Relaxed surfaces of Th2Rh2Pt4Ga (C2/m)

Miller indices refer to the conventional cell with roughly a = 9.8 Å, b = 5.6 Å, c = 6.2 Å, beta = 104.1°. A slab's termination, or an adsorbate's site, needn't be the most stable one. Unless it was free, the lattice is the bulk crystal's, which may come from another functional.

A (001) slab (2 Ga, 8 Pt, 4 Rh and 4 Th atoms), relaxed in RPBE:
18
Lattice="5.6621 0 0 -2.831 4.988 0 0 0 25.6212" pbc="T T F"
Pt -1.365 4.187 7.902
Pt 1.365 4.187 7.902
Rh 0 1.776 8.024
Th 2.831 1.721 8.843
Ga 0 0.004 9.781
Th 0 3.308 10.73
Rh 2.831 3.279 11.593
Pt 1.46 0.839 11.696
Pt 4.202 0.839 11.696
Pt -1.371 2.64 13.925
Pt 1.371 2.64 13.925
Rh 0 0.2 14.028
Th 2.831 0.172 14.891
Ga 2.831 3.476 15.84
Th 0 1.758 16.779
Rh 2.831 1.703 17.597
Pt -1.365 4.28 17.719
Pt 1.365 4.28 17.719

A (001) slab with H added as an adsorbate (2 Ga, 1 H, 8 Pt, 4 Rh and 4 Th atoms), relaxed in RPBE with the first 12 atoms held:
19
Lattice="5.6621 0 0 -2.831 4.988 0 0 0 25.6212" pbc="T T F"
Pt -1.365 4.187 6.652
Pt 1.365 4.187 6.652
Rh 0 1.776 6.774
Th 2.831 1.721 7.593
Ga 0 0.004 8.531
Th 0 3.308 9.48
Rh 2.831 3.279 10.343
Pt 1.46 0.839 10.446
Pt 4.202 0.839 10.446
Pt -1.371 2.64 12.675
Pt 1.371 2.64 12.675
Rh 0 0.2 12.778
Th 2.831 0.166 13.551
Ga 2.831 3.476 14.591
Th -0.001 1.764 15.517
Rh 2.83 1.709 16.4
Pt -1.351 4.299 16.52
Pt 1.35 4.299 16.521
H 2.824 3.405 17.25

A (001) slab with H added as an adsorbate (2 Ga, 1 H, 8 Pt, 4 Rh and 4 Th atoms), relaxed in RPBE with the first 12 atoms held:
19
Lattice="5.6621 0 0 -2.831 4.988 0 0 0 25.6212" pbc="T T F"
Pt -1.365 4.187 6.652
Pt 1.365 4.187 6.652
Rh 0 1.776 6.774
Th 2.831 1.721 7.593
Ga 0 0.004 8.531
Th 0 3.308 9.48
Rh 2.831 3.279 10.343
Pt 1.46 0.839 10.446
Pt 4.202 0.839 10.446
Pt -1.371 2.64 12.675
Pt 1.371 2.64 12.675
Rh 0 0.2 12.778
Th 2.829 0.165 13.643
Ga 2.819 3.484 14.582
Th 0.002 1.755 15.54
Rh 2.812 1.764 16.407
Pt 1.309 4.293 16.456
Pt -1.461 4.245 16.55
H 1.769 0.707 17.442

A (001) slab with H added as an adsorbate (2 Ga, 1 H, 8 Pt, 4 Rh and 4 Th atoms), relaxed in RPBE with the first 12 atoms held:
19
Lattice="5.6621 0 0 -2.831 4.988 0 0 0 25.6212" pbc="T T F"
Pt -1.365 4.187 6.652
Pt 1.365 4.187 6.652
Rh 0 1.776 6.774
Th 2.831 1.721 7.593
Ga 0 0.004 8.531
Th 0 3.308 9.48
Rh 2.831 3.279 10.343
Pt 1.46 0.839 10.446
Pt 4.202 0.839 10.446
Pt -1.371 2.64 12.675
Pt 1.371 2.64 12.675
Rh 0 0.2 12.778
Th 2.831 0.166 13.616
Ga 2.831 3.473 14.569
Th 0 1.735 15.53
Rh 2.831 1.713 16.372
Pt -1.411 4.229 16.538
Pt 1.411 4.229 16.538
H 2.831 0.098 17.334

A (001) slab with CH3 added as an adsorbate (1 C, 2 Ga, 3 H, 8 Pt, 4 Rh and 4 Th atoms), relaxed in RPBE with the first 12 atoms held:
22
Lattice="5.6621 0 0 -2.831 4.988 0 0 0 25.6212" pbc="T T F"
Pt -1.365 4.187 6.652
Pt 1.365 4.187 6.652
Rh 0 1.776 6.774
Th 2.831 1.721 7.593
Ga 0 0.004 8.531
Th 0 3.308 9.48
Rh 2.831 3.279 10.343
Pt 1.46 0.839 10.446
Pt 4.202 0.839 10.446
Pt -1.371 2.64 12.675
Pt 1.371 2.64 12.675
Rh 0 0.2 12.778
Th 2.857 0.16 13.651
Ga 2.809 3.49 14.615
Th 0.059 1.745 15.562
Rh 2.942 1.695 16.329
Pt -1.202 4.259 16.432
Pt 1.567 4.327 16.692
C 4.441 0.1 18.702
H 3.713 0.89 18.93
H -0.214 0.443 18.97
H 1.365 4.193 19.295

A (001) slab with CH3 added as an adsorbate (1 C, 2 Ga, 3 H, 8 Pt, 4 Rh and 4 Th atoms), relaxed in RPBE with the first 12 atoms held:
22
Lattice="5.6621 0 0 -2.831 4.988 0 0 0 25.6212" pbc="T T F"
Pt -1.365 4.187 6.652
Pt 1.365 4.187 6.652
Rh 0 1.776 6.774
Th 2.831 1.721 7.593
Ga 0 0.004 8.531
Th 0 3.308 9.48
Rh 2.831 3.279 10.343
Pt 1.46 0.839 10.446
Pt 4.202 0.839 10.446
Pt -1.371 2.64 12.675
Pt 1.371 2.64 12.675
Rh 0 0.2 12.778
Th 2.821 0.163 13.596
Ga 2.861 3.485 14.622
Th -0.043 1.706 15.555
Rh 2.658 1.557 16.26
Pt 1.259 4.214 16.44
Pt -1.466 4.121 16.72
C -1.6 3.651 18.79
H 3.283 2.909 19.002
H -0.629 3.295 19.157
H -1.849 4.6 19.286

A (001) slab with CH3 added as an adsorbate (1 C, 2 Ga, 3 H, 8 Pt, 4 Rh and 4 Th atoms), relaxed in RPBE with the first 12 atoms held:
22
Lattice="5.6621 0 0 -2.831 4.988 0 0 0 25.6212" pbc="T T F"
Pt -1.365 4.187 6.652
Pt 1.365 4.187 6.652
Rh 0 1.776 6.774
Th 2.831 1.721 7.593
Ga 0 0.004 8.531
Th 0 3.308 9.48
Rh 2.831 3.279 10.343
Pt 1.46 0.839 10.446
Pt 4.202 0.839 10.446
Pt -1.371 2.64 12.675
Pt 1.371 2.64 12.675
Rh 0 0.2 12.778
Th 2.828 0.163 13.612
Ga 2.829 3.454 14.607
Th -0.001 1.806 15.574
Pt 1.322 4.394 16.434
Rh 2.733 1.816 16.531
Pt -1.391 4.359 16.46
C 2.498 1.76 18.659
H 1.981 0.863 19.022
H 1.966 2.662 18.984
H 3.525 1.771 19.053
